Relaxed structures: amorphous In54Zn38Sn8 oxide

A learned potential made each cell by melting and quenching, and DFT then relaxed it at 0 K.

A cell of the glass, with its volume free (In24O59Sn3Zn17), relaxed in r2SCAN+rVV10:
103
Lattice="10.8798 0 0 0 10.8798 0 0 0 10.8798" pbc="T T T"
In 5.437 4.88 0.064
Zn 9.578 2.101 0.231
O 7.825 0.99 0.396
O 6.816 6.416 0.401
Sn 2.601 2.914 0.563
O 9.486 4.018 0.624
Zn 6.291 2.13 0.68
Zn 2.2 8.032 0.765
O 10.774 10.098 0.822
In 0.277 5.333 0.956
O 8.458 8.744 1.061
O 3.776 4.441 1.223
In 4.191 10.848 1.215
In 6.315 8.246 1.278
O 6.517 3.78 1.679
O 2.55 1.346 1.847
In 8.973 10.718 1.764
O 10.373 1.474 1.873
O 1.617 6.583 1.914
O 2.473 9.566 1.925
O 1.399 3.854 2.132
O 5.298 1.416 2.362
In 8.355 4.259 2.449
Zn 8.96 7.478 2.445
Zn 0.996 10.859 2.389
O 9.791 5.769 2.619
O 5.199 9.55 2.562
Sn 2.862 5.232 2.887
O 4.197 6.68 3.115
Zn 0.26 2.632 3.175
O 7.122 7.662 3.171
Zn 5.687 3.241 3.32
Zn 3.242 1.867 3.622
O 8.002 10.746 3.565
In 3.464 9.006 3.697
Zn 5.96 0.243 3.752
O 9.239 2.897 3.867
O 3.911 3.721 4.011
O 7.025 4.79 4.098
O 0.002 10.743 4.128
O 9.782 7.957 4.205
Zn 10.719 6.196 4.311
In 5.842 6.535 4.448
O 3.441 0.168 4.58
Zn 9.291 1 4.555
O 1.521 2.294 4.637
O 1.712 5.484 4.669
O 1.785 8.335 4.813
In 7.801 8.918 4.764
O 6.19 2.27 5.076
O 4.475 8.095 5.278
Sn 0.044 9.137 5.382
In 8.187 3.752 5.506
O 6.311 10.257 5.498
O 10.018 4.903 5.732
In 1.03 3.811 5.931
In 2.863 6.844 5.902
O 7.236 7.266 5.992
In 4.882 3.553 6.119
O 4.657 5.604 6.12
In 2.333 0.811 6.261
O 9.112 9.779 6.259
Zn 6.798 0.94 6.434
O 8.646 1.744 6.456
Zn 4.983 9.384 6.568
O 0.109 7.686 6.905
O 0.866 10.281 6.961
O 6.856 4.126 7.099
O 0.662 2.071 7.176
O 3.567 2.375 7.186
In 9.953 0.415 7.618
In 10.076 6.004 7.568
In 6.167 6.216 7.643
O 3.744 10.439 7.607
O 1.339 5.003 7.669
Zn 7.912 8.527 7.695
O 2.965 7.538 7.867
Zn 1.405 8.687 8.017
O 5.886 8.361 8.082
O 6.465 1.093 8.407
O 8.194 6.677 8.431
In 7.875 2.806 8.484
O 9.551 4.29 8.618
In 4.305 1.222 8.817
In 0.472 3.214 8.92
O 4.783 5.227 8.964
O 8.842 9.77 8.973
In 2.813 5.849 9.143
O 9.601 1.722 9.214
In 4.257 8.871 9.325
Zn 7.256 10.651 9.802
O 1.161 8.847 9.885
O 7.056 3.813 10.043
O 1.433 1.819 10.181
In 8.413 5.457 10.189
O 3.345 10.641 10.199
O 1.651 4.465 10.306
O 10.206 6.588 10.408
In 9.976 8.645 10.387
Zn 1.379 10.759 10.489
O 4.454 2.342 10.578
O 3.626 7.298 10.567
O 5.784 9.709 10.704

A cell of the glass, with its volume free (In22O57Sn4Zn16), relaxed in r2SCAN+rVV10:
99
Lattice="10.8279 0 0 0 10.8279 0 0 0 10.8279" pbc="T T T"
Sn 0.473 6.951 0.02
In 10.267 2.075 0.269
O 8.57 3.247 0.264
Zn 5.065 10.061 0.326
Zn 7.807 10.684 0.3
O 0.857 0.576 0.443
Zn 2.856 1.299 0.422
Zn 5.17 4.063 0.571
Sn 3.409 7.099 0.822
O 9.74 6.099 1.005
O 0.911 3.427 1.125
Sn 6.464 7.254 1.308
O 3.707 2.875 1.369
O 0.009 8.772 1.373
O 7.622 8.9 1.352
O 1.662 6.267 1.588
O 8.621 0.841 1.739
O 5.537 10.795 2.093
Zn 8.086 2.688 2.172
O 6.354 3.652 2.166
O 4.826 6.528 2.182
O 2.997 8.537 2.241
O 2.778 0.562 2.337
In 10.824 4.784 2.386
In 9.237 7.823 2.469
In 0.835 10.575 2.463
Zn 2.088 2.514 2.697
In 5.05 2.089 2.836
O 7.563 6.518 2.791
Zn 3.938 10.006 3.043
O 0.32 1.643 3.095
In 7.426 10.542 3.142
O 9.115 3.969 3.435
In 1.594 7.662 3.521
O 10.587 6.642 3.639
In 7.114 4.785 3.936
O 6.81 1.518 3.968
O 8.645 9.14 3.978
O 3.503 2.554 4.236
O 1.073 4.171 4.192
Zn 4.702 6.742 4.152
O 0.87 9.485 4.244
O 5.051 4.886 4.533
O 2.827 6.588 4.768
Zn 2.951 4.437 4.861
O 4.12 10.164 4.928
In 10.82 2.339 4.969
O 5.865 7.972 5.023
In 10.154 5.338 5.229
O 9.572 0.816 5.668
O 8.252 6.165 5.652
In 7.9 8.231 5.703
In 3.567 1.136 5.781
O 7.152 3.653 5.785
In 7.642 1.629 5.931
O 1.5 1.245 6.229
Zn 5.201 4.028 6.242
In 0.253 10.168 6.152
O 6.908 10.35 6.16
O 10.054 3.623 6.388
Sn 5.187 9.218 6.426
O 3.019 4.65 6.933
O 0.301 6.092 6.95
In 2.453 6.627 6.863
O 9.404 9.093 6.987
O 4.614 2.371 7.089
Zn 7.567 5.042 7.133
O 1.511 8.513 7.052
O 4.166 10.595 7.514
Zn 10.578 7.746 7.733
O 4.071 7.846 7.727
O 5.701 5.229 7.818
O 6.749 8.351 7.752
O 7.339 1.526 8.01
In 10.589 4.455 8.246
In 7.887 10.232 8.182
In 1.511 1.711 8.297
O 1.035 10.546 8.494
Zn 4.176 4.025 8.584
O 8.569 4.707 8.736
In 2.808 9.373 8.673
In 5.194 1.222 8.826
In 5.678 6.958 8.934
O 10.701 2.584 9.101
Zn 7.625 2.962 9.301
O 2.86 2.711 9.461
O 10.152 7.963 9.577
O 0.945 5.393 9.693
O 9.144 0.086 9.751
O 5.69 3.051 9.787
O 6.409 10.555 9.809
O 3.671 0.018 10.071
In 10.811 9.851 10.192
O 2.154 8.044 10.271
O 3.859 5.402 10.528
O 6.809 6.104 10.572
Zn 2.213 4.183 10.673
Zn 8.491 5.176 10.653
O 5.032 8.104 10.796

A cell of the glass, with its volume free (In24O58Sn3Zn16), relaxed in r2SCAN+rVV10:
101
Lattice="10.8741 0 0 0 10.8741 0 0 0 10.8741" pbc="T T T"
O 2.218 7.034 0.103
O 1.75 3.791 0.157
O 9.021 3.327 0.399
O 10.347 8.907 0.435
Zn 1.323 10.123 0.638
In 6.091 4.05 0.662
O 4.197 4.902 0.655
O 8.317 0.546 0.825
O 10.395 5.735 0.753
Zn 1.52 2.02 0.948
Zn 4.006 6.822 0.991
O 7.5 5.535 1.155
In 4.765 1.131 1.261
O 2.803 0.707 1.611
Zn 2.517 4.711 1.706
In 0.474 7.475 1.74
O 7.128 8.416 1.678
In 8.909 9.608 1.766
In 9.957 3.889 2.137
O 5.876 2.749 2.25
O 1.355 9.286 2.328
Zn 7.373 1.314 2.443
O 0.544 2.46 2.591
O 4.331 7.69 2.666
O 5.782 0.136 2.796
O 1.607 6.051 2.766
In 7.926 6.571 2.878
O 9.628 7.967 3.07
O 3.152 3.621 3.189
Zn 2.649 10.344 3.24
O 8.608 2.615 3.26
In 5.771 9.041 3.403
O 9.462 5.24 3.594
O 8.446 10.56 3.577
In 5.082 3.826 3.958
O 6.796 5.015 4.086
In 2.892 7.014 4.106
Sn 1.764 2.708 4.242
In 9.757 1.189 4.281
O 7.146 7.762 4.451
O 2.423 0.874 4.62
Zn 10.641 6.03 4.848
O 2.619 8.949 4.84
In 8.933 8.928 5.029
In 8.325 3.818 5.057
O 4.35 5.709 5.079
O 5.127 2.237 5.249
O 0.027 2.681 5.194
O 5.246 9.797 5.329
Zn 6.197 6.298 5.544
O 10.384 10.495 5.508
O 1.524 6.141 5.573
Zn 1.35 10.244 5.577
In 6.417 0.605 5.654
O 8.23 1.754 5.829
O 2.454 3.324 6.104
O 9.851 4.792 6.213
O 9.849 7.468 6.246
Zn 3.826 9.1 6.495
O 7.808 10.018 6.549
In 3.586 1.579 6.584
O 7.264 4.412 6.807
In 3.207 5.279 6.805
Zn 0.931 7.37 6.983
O 2.43 10.679 7.121
In 0.373 3.651 7.227
O 6.653 7.008 7.305
In 9.218 0.566 7.366
O 3.03 7.38 7.362
In 8.658 6.002 7.457
O 5.501 1.221 7.627
Zn 6.58 8.957 7.619
O 0.033 1.792 7.956
In 6.515 3.01 8.173
O 4.663 4.445 8.175
O 4.756 9.322 8.269
O 10.549 10.125 8.337
O 1.913 4.632 8.383
Sn 1.3 0.429 8.764
O 2.968 1.689 8.803
Zn 5.79 5.991 8.764
O 0.575 7.428 8.837
O 8.126 1.646 8.911
O 10.02 4.767 8.891
Zn 4.423 0.214 9.091
In 3.08 8.12 9.293
O 7.724 9.466 9.344
O 8.421 6.892 9.436
In 9.729 8.553 9.361
O 6.955 4.544 9.62
In 3.434 3.578 9.708
In 0.901 5.62 9.936
O 2.397 9.983 9.891
Zn 7.185 0.412 10.043
O 4.96 7.215 10.125
Zn 9.528 1.678 10.44
O 5.152 2.447 10.419
Sn 8.755 5.161 10.443
O 0.444 0.908 10.623
In 6.352 8.611 10.643
O 5.476 10.572 10.703

A cell of the glass, with its volume free (In22O57Sn4Zn16), relaxed in r2SCAN+rVV10:
99
Lattice="10.8602 0 0 0 10.8602 0 0 0 10.8602" pbc="T T T"
O 2.174 7.596 0.163
O 4.263 1.846 0.289
Zn 8.323 4.664 0.327
O 9.82 0.835 0.508
In 5.288 5.301 0.504
O 4.403 10.001 0.454
O 7.051 1.005 0.594
In 8.916 7.547 0.601
O 1.598 10.278 0.668
Sn 2.823 3.179 0.824
O 9.491 3.283 1.003
O 1.555 4.869 1.306
Zn 5.336 0.593 1.521
In 2.896 8.973 1.613
O 9.489 5.842 1.723
Zn 8.51 1.721 1.824
In 10.74 10.29 1.773
O 4.245 7.332 1.868
O 4.129 4.302 2.031
O 6.6 6.014 2.101
O 9.117 8.988 2.146
O 1.754 2.498 2.423
In 0.032 4.115 2.532
In 2.771 5.955 2.721
O 6.301 9.365 2.98
O 5.547 1.631 3.184
Zn 8.201 5.819 3.168
O 1.721 7.772 3.194
Sn 5.602 7.387 3.33
O 3.342 10.341 3.32
O 8.459 0.458 3.478
O 0.623 0.048 3.614
O 9.632 2.92 3.67
In 5.024 3.757 3.819
Sn 8.151 9.253 3.923
In 2.362 1.253 3.976
O 1.334 5.123 4.065
Zn 5.091 10.39 4.18
O 4.504 5.861 4.297
O 7.35 7.355 4.355
Zn 2.688 8.876 4.512
In 7.072 1.609 4.676
O 9.369 5.658 4.672
In 0.276 6.937 4.711
In 10.15 1.01 4.796
O 9.869 8.582 4.828
O 4.599 8.456 4.884
O 3.494 2.889 4.978
O 6.707 3.666 4.991
In 9.677 3.83 5.667
O 5.513 0.621 5.772
O 0.549 2.557 5.787
In 2.029 4.173 5.89
O 7.721 9.932 5.858
O 2.486 0.509 6.049
O 8.636 1.914 6.012
Zn 8.107 6.482 5.997
O 1.725 8.106 6.03
In 4.751 6.989 6.359
O 0.429 5.485 6.573
Zn 9.386 9.108 6.668
O 10.521 10.727 6.732
Zn 1.526 9.815 6.815
In 4.124 1.77 6.859
Zn 6.78 4.091 6.962
O 6.442 6.019 6.978
O 3.334 5.629 7.073
O 8.649 4.527 7.304
Zn 1.8 6.723 7.432
In 6.147 10.27 7.384
O 8.818 7.508 7.536
Zn 8.953 0.948 7.611
In 1.136 1.493 7.644
O 2.585 3.01 7.659
O 5.477 8.424 7.809
O 5.421 3.195 7.973
In 9.976 5.743 8.404
Zn 3.853 4.337 8.506
O 4.718 0.623 8.601
O 10.227 1.934 8.623
O 7.496 0.425 8.696
In 7.007 7.175 8.747
O 1.848 10.474 8.662
O 0.702 7.11 8.885
O 0.168 4.493 9.745
In 5.977 2.048 9.787
O 8.488 6.133 9.928
O 5.332 6.732 9.931
In 1.062 8.94 9.887
Zn 3.23 0.368 10.072
O 3.422 4.637 10.318
O 1.714 2.087 10.37
Sn 10.672 2.591 10.402
Zn 1.586 5.833 10.413
O 7.245 8.628 10.481
O 9.952 9.092 10.475
In 8.278 10.443 10.476
O 6.639 3.841 10.709
Zn 5.25 8.468 10.669

A cell of the glass, with its volume free (In24O58Sn3Zn16), relaxed in r2SCAN+rVV10:
101
Lattice="10.9785 0 0 0 10.9785 0 0 0 10.9785" pbc="T T T"
O 7.826 3.987 0.006
In 1.567 6.714 0.008
O 4.94 1.929 0.061
In 4.324 8.838 0.245
O 10.549 6.857 0.319
O 2.235 8.732 0.44
Zn 5.784 3.701 0.452
Sn 6.183 0.414 0.758
O 10.662 3.839 0.838
In 9.16 5.447 1.023
Zn 3.145 1.133 1.093
In 9.039 2.348 1.176
O 5.335 7.334 1.26
O 4.366 10.586 1.507
In 1.601 4.07 1.628
O 2.546 5.913 1.624
Zn 7.154 8.01 1.7
O 7.205 9.919 1.891
O 5.501 4.472 2.243
O 3.137 2.638 2.322
Zn 1.887 9.149 2.336
O 1.621 0.243 2.537
O 6.461 1.421 2.532
O 8.511 3.919 2.558
Zn 4.273 6.298 2.594
O 8.325 6.768 2.653
O 9.229 0.984 2.841
O 0.123 8.814 2.993
In 5.034 2.704 3.364
O 0.754 3.037 3.388
O 10.927 5.516 3.374
Zn 4.425 10.175 3.403
O 3.346 8.619 3.457
In 7.098 5.169 3.565
In 10.699 10.726 3.606
Sn 7.567 0.043 3.684
In 10.001 7.304 3.789
Zn 9.881 3.816 3.902
Sn 2.159 1.648 3.955
O 4.083 0.931 4.329
O 3.156 5.908 4.277
O 5.731 6.559 4.261
In 1.488 4.785 4.536
O 6.023 9.898 4.468
O 8.995 9.946 4.769
O 5.886 3.728 4.988
Zn 2.889 7.715 5.034
O 2.864 3.218 5.089
O 0.934 0.553 5.209
O 8.415 4.958 5.205
O 7.052 1.21 5.3
O 9.878 2.838 5.596
In 5.915 8.162 5.587
In 4.513 5.14 5.699
O 10.099 7.343 5.834
In 7.734 3.011 6.075
In 5.241 0.573 6.215
O 1.22 5.176 6.527
O 4.291 7.089 6.47
O 1.903 8.5 6.532
Zn 10.289 1.309 6.631
In 9.18 9.081 6.813
O 7.469 7.772 6.861
Zn 2.688 2.797 6.984
Zn 10.858 3.864 6.977
In 8.587 6.029 7.011
In 1.634 10.566 7.033
O 3.251 0.909 7.107
O 5.165 9.624 7.123
In 0.686 6.934 7.403
O 3.896 4.228 7.524
O 10.546 10.589 7.492
O 7.213 4.36 7.684
O 8.633 1.812 7.795
O 0.93 2.382 7.765
O 5.583 1.705 8.03
In 3.587 8.244 8.041
O 9.863 4.87 8.267
O 9.99 7.64 8.308
Zn 5.564 3.59 8.404
Zn 6.336 9.217 8.683
O 8.179 9.58 8.785
O 2.652 9.946 8.875
O 2.235 6.779 8.966
In 8.572 3.448 9.135
In 4.067 0.785 9.185
Zn 3.351 5.101 9.192
In 9.148 0.34 9.346
O 5.073 7.82 9.459
In 0.913 2.736 9.838
O 5.166 4.818 9.939
O 10.015 2.072 10.125
O 5.435 10.352 10.107
In 9.407 8.251 10.183
Zn 1.323 10.201 10.325
O 2.197 1.103 10.38
O 2.042 4.327 10.423
Zn 6.072 6.424 10.452
O 10.435 10.037 10.495
O 7.85 1.073 10.919
O 7.836 7.07 10.937

A cell of the glass, with its volume free (In22O57Sn4Zn16), relaxed in r2SCAN+rVV10:
99
Lattice="10.819 0 0 0 10.819 0 0 0 10.819" pbc="T T T"
In 2.973 2.069 0.069
Zn 8.786 9.587 0.18
In 9.08 4.878 0.463
O 10.61 8.599 0.516
O 6.936 1.104 0.715
Zn 5.195 0.326 0.874
In 6.871 6.987 0.853
O 1.356 3.23 1.089
O 9.517 0.193 1.236
O 9.438 2.825 1.239
In 3.779 7.928 1.333
O 5.336 9.37 1.456
In 0.627 10.232 1.621
Zn 6.442 3.701 1.68
Sn 1.618 5.133 1.814
O 10.519 5.914 1.809
O 7.962 8.518 1.817
O 3.933 1.531 1.884
O 7.719 5.431 2.07
Zn 9.78 7.804 2.135
Sn 8.182 1.168 2.341
O 2.454 9.305 2.32
O 4.799 4.348 2.482
O 2.588 6.678 2.581
O 5.535 7.164 2.57
In 0.238 2.597 2.834
Zn 3.101 0.139 3.027
O 7.15 2.695 3.145
O 1.131 0.781 3.188
Sn 6.337 8.979 3.224
O 10.621 9.114 3.341
Zn 9.099 5.734 3.486
In 3.874 2.909 3.636
O 1.931 4.029 3.585
O 7.184 10.741 3.649
In 5.81 5.535 3.83
O 9.487 1.453 3.936
O 10.108 4.091 3.907
In 1.516 7.939 3.881
O 4.628 9.227 4.425
O 3.401 1.206 4.622
O 10.365 6.778 4.633
In 8.42 3.196 4.78
O 7.61 5.157 4.832
O 7.24 8.11 4.9
In 10.758 10.772 4.87
O 4.906 3.71 5.378
In 0.569 4.92 5.388
O 1.619 9.416 5.447
O 2.09 6.512 5.519
Zn 9.15 8.051 5.533
O 5.192 6.429 5.638
Zn 7.453 0.118 5.669
In 3.539 10.438 5.859
O 9.184 9.926 6.093
In 3.641 5.175 6.24
In 5.526 8.477 6.245
O 7.736 1.989 6.323
O 9.783 4.139 6.609
O 0.148 1.074 6.713
O 1.974 3.966 6.744
In 7.134 6.074 6.657
O 5.722 10.575 6.681
Zn 6.07 2.955 6.775
In 1.647 7.954 7.019
Zn 1.747 2.072 7.239
Zn 9.573 2.348 7.258
O 8.936 6.949 7.272
O 3.606 8.645 7.413
O 3.013 0.628 7.6
O 6.62 4.562 7.902
O 6.243 7.594 8.005
Zn 9.873 10.358 7.968
Zn 9.869 5.431 8.115
Zn 4.955 0.595 8.266
O 3.886 5.599 8.289
O 0.906 6.374 8.265
O 0.724 9.21 8.488
O 5.772 2.278 8.601
Zn 8.04 7.911 8.782
Zn 4.398 7.515 8.936
O 9.296 1.55 9.012
In 2.065 4.657 9.062
O 1.632 2.623 9.169
O 8.462 9.71 9.164
In 2.413 10.249 9.272
Sn 5.401 4.675 9.49
O 10.227 4.319 9.656
In 7.445 2.01 9.759
In 0.907 7.539 10.041
O 4.141 0.4 10.052
O 2.954 8.367 10.198
O 3.834 3.831 10.299
O 8.402 6.667 10.28
In 10.728 2.283 10.382
O 5.218 6.492 10.517
O 6.961 3.924 10.649
O 1.326 0.556 10.782
O 1.898 5.851 10.799
